Relaxed surfaces of Ta2O5 (C2/m)

Miller indices refer to the conventional cell with roughly a = 12.8 Å, b = 3.8 Å, c = 3.9 Å, beta = 90.5°. A slab's termination, or an adsorbate's site, needn't be the most stable one. Unless it was free, the lattice is the bulk crystal's, which may come from another functional.

A (311) slab (25 O and 10 Ta atoms), relaxed in r2SCAN+rVV10:
35
Lattice="5.444 0 0 -1.4303 7.6817 0 0 0 28.4986" pbc="T T F"
O 4.475 0.401 7.331
Ta 4.002 0.518 8.978
O 1.002 7.201 9.354
O 3.731 2.35 9.515
O -0.2 4.768 9.826
O 3.838 7.36 10.07
Ta -0.027 6.475 10.745
Ta 4.298 3.514 10.885
O 0.092 2.612 11.798
O 4.085 5.314 11.927
O 1.39 5.77 11.91
O 2.69 3.22 12.035
O 1.504 0.338 12.055
Ta 1.581 1.882 13.044
Ta 2.606 5.078 13.171
O 2.982 1.401 14.141
O 1.283 3.918 14.065
O 2.752 6.626 14.249
O 0.207 1.654 14.434
O 3.952 4.17 14.357
Ta 4.328 0.493 15.327
Ta -0.091 3.689 15.455
O -0.014 5.233 16.444
O 4.245 2.351 16.463
O 2.849 0.257 16.571
O -1.33 7.482 16.589
O 1.398 2.959 16.701
Ta 2.637 2.057 17.614
Ta 0.087 6.778 17.753
O 1.666 5.893 18.428
O 1.69 0.803 18.673
O 3.203 3.221 18.984
O -0.942 6.051 19.145
Ta 2.932 5.053 19.521
O 2.46 5.17 21.168

A (110) slab (20 O and 8 Ta atoms), relaxed in r2SCAN+rVV10:
28
Lattice="3.8693 0 0 -0.0382 6.7665 0 0 0 28.2321" pbc="T T F"
O 0.011 1.806 7.532
O 1.924 3.82 7.645
Ta 3.823 3.672 8.083
O -0.008 5.625 8.458
Ta 0.033 0.626 9.035
O 1.95 0.754 9.217
O 3.836 3.059 9.806
O -0.004 0.727 11.097
O 1.878 2.75 11.707
Ta 3.735 2.774 11.804
O 3.833 4.599 12.33
Ta 0.05 6.442 12.762
O 1.915 6.487 12.817
O 3.838 1.757 13.46
O 3.824 6.358 14.772
O 1.878 1.627 15.416
Ta 3.743 1.673 15.47
O 3.829 3.515 15.902
Ta 0.058 5.34 16.428
O 1.915 5.365 16.525
O 3.835 0.621 17.135
O 3.826 5.055 18.426
O 1.881 0.594 19.015
Ta 3.798 0.722 19.197
O 3.8 2.489 19.774
Ta 3.839 4.443 20.149
O 1.869 4.294 20.587
O 3.782 6.309 20.7

A (100) slab (10 O and 4 Ta atoms), relaxed in r2SCAN+rVV10:
14
Lattice="3.8296 0 0 0 3.8693 0 0 0 26.1961" pbc="T T F"
O 1.915 1.905 7.633
O 0 3.842 7.602
Ta 1.915 3.827 7.978
O 1.915 3.831 9.853
Ta 1.915 0.051 11.748
O 1.915 1.914 11.789
O 0 3.822 12.265
O 1.915 3.802 13.931
O 0 1.841 14.407
Ta 0 3.704 14.448
O 0 3.793 16.343
Ta 0 3.797 18.218
O 0 1.85 18.563
O 1.915 3.782 18.594

A (001) slab (20 O and 8 Ta atoms), relaxed in r2SCAN+rVV10:
28
Lattice="3.8296 0 0 1.9148 6.49 0 0 0 30.4389" pbc="T T F"
O 3.83 1.9 7.219
Ta 3.83 1.831 8.93
O 1.915 6.357 9.136
O 1.915 2.453 9.208
O 3.83 4.123 9.202
Ta 1.915 4.529 9.601
O 3.83 1.914 11.2
O 1.915 4.591 11.363
Ta 3.83 1.921 12.995
O 1.915 2.455 13.211
O 3.83 0.024 13.262
O 3.83 4.122 13.269
Ta 1.915 4.624 13.508
O 3.83 1.996 15.134
O 1.915 4.608 15.305
Ta 3.83 1.98 16.931
O 3.83 0.09 17.177
O 1.915 2.482 17.17
O 3.83 4.149 17.228
Ta 1.915 4.683 17.444
O 3.83 2.013 19.076
O 1.915 4.69 19.239
Ta 3.83 2.075 20.838
O 1.915 2.481 21.237
O 3.83 4.151 21.231
O 3.83 0.247 21.303
Ta 1.915 4.773 21.508
O 1.915 4.703 23.22

A (711) slab (35 O and 14 Ta atoms), relaxed in r2SCAN+rVV10:
49
Lattice="5.444 0 0 -1.4865 11.5493 0 0 0 28.8341" pbc="T T F"
O 2.902 4.474 7.149
O 0.985 2.784 8.665
Ta 2.506 3.935 8.731
O 3.891 2.847 9.358
Ta -0.025 1.761 9.935
O 2.324 5.466 9.93
O 4.188 0.305 10.154
O 1.477 0.565 10.174
O 3.969 7.611 11.191
Ta 1.287 11.254 11.314
O 0.162 2.652 11.548
Ta 2.943 6.117 11.593
O -0.147 10.02 11.806
O 2.473 9.872 11.965
O 4.121 4.853 12.081
O 1.279 5.41 12.562
Ta 4.01 9.006 12.681
O 2.84 0.836 12.769
Ta 0.181 3.83 13.059
O 2.636 7.401 13.26
O -0.106 7.758 13.572
O 1.529 2.907 13.843
O 4.199 3.032 14.175
Ta 1.18 6.67 14.274
O 4.016 9.882 14.417
Ta 2.893 1.544 14.56
O -0.125 5.182 14.659
O 2.545 5.307 14.991
O 4.18 0.456 15.262
O 1.437 0.814 15.574
Ta 3.893 4.384 15.775
O 1.234 7.378 16.065
Ta 4.021 10.757 16.153
O 2.795 2.804 16.272
O -0.047 3.361 16.753
O 0.114 9.891 16.869
O 2.735 9.743 17.028
Ta 1.131 2.097 17.241
O 3.911 5.562 17.286
Ta 1.3 8.509 17.52
O 0.105 0.603 17.644
O 2.597 7.649 18.66
O -0.114 7.909 18.68
O 1.75 2.748 18.904
Ta 4.099 6.453 18.899
O 0.182 5.367 19.477
Ta 1.568 4.279 20.103
O 3.089 5.43 20.17
O 1.171 3.74 21.685
